Relaxed surfaces of Pr4N2F (R-3m)

Miller indices refer to the conventional cell with roughly a = 3.6 Å, c = 38.0 Å. A slab's termination, or an adsorbate's site, needn't be the most stable one. Unless it was free, the lattice is the bulk crystal's, which may come from another functional.

A (0001) slab (1 F, 2 N and 4 Pr atoms), relaxed in RPBE:
7
Lattice="3.6317 0 0 -1.8159 3.1452 0 0 0 24.5945" pbc="T T F"
Pr 0 0 7.621
N 1.816 1.048 9.118
Pr 0 2.097 10.43
F 0 0 12.297
Pr 1.816 1.048 14.165
N 0 2.097 15.477
Pr 0 0 16.973

A (0001) slab with N added as an adsorbate (3 F, 7 N and 12 Pr atoms), relaxed in RPBE with the first 12 atoms held:
22
Lattice="0 6.2904 0 -5.4476 3.1452 0 0 0 24.5945" pbc="T T F"
Pr 0 0 6.371
Pr -1.816 3.145 6.371
Pr -3.632 6.29 6.371
N -1.816 1.048 7.868
N -3.632 4.194 7.868
N 0 4.194 7.868
Pr -3.632 2.097 9.18
Pr 0 2.097 9.18
Pr -1.816 5.242 9.18
F 0 0 11.047
F -1.816 3.145 11.047
F -3.632 6.29 11.047
Pr -1.816 1.049 12.793
Pr -3.631 4.194 12.94
Pr 0 4.194 12.94
N -3.557 2.054 14.18
N -0.074 2.054 14.18
N -1.816 5.328 14.18
Pr -0.081 0.047 15.815
Pr -1.815 3.052 15.815
Pr -3.55 6.337 15.815
N -1.816 1.049 16.921

A (0001) slab with N added as an adsorbate (3 F, 7 N and 12 Pr atoms), relaxed in RPBE with the first 12 atoms held:
22
Lattice="0 6.2904 0 -5.4476 3.1452 0 0 0 24.5945" pbc="T T F"
Pr 0 0 6.371
Pr -1.816 3.145 6.371
Pr -3.632 6.29 6.371
N -1.816 1.048 7.868
N -3.632 4.194 7.868
N 0 4.194 7.868
Pr -3.632 2.097 9.18
Pr 0 2.097 9.18
Pr -1.816 5.242 9.18
F 0 0 11.047
F -1.816 3.145 11.047
F -3.632 6.29 11.047
Pr -1.787 1.032 12.916
Pr -3.632 4.227 12.916
Pr -0.029 4.177 12.916
N -3.632 2.097 14.019
N 0 2.097 14.175
N -1.816 5.242 14.175
Pr -5.383 3.109 15.867
Pr -1.879 3.109 15.867
Pr -3.63 6.364 15.867
N -3.631 2.097 16.96
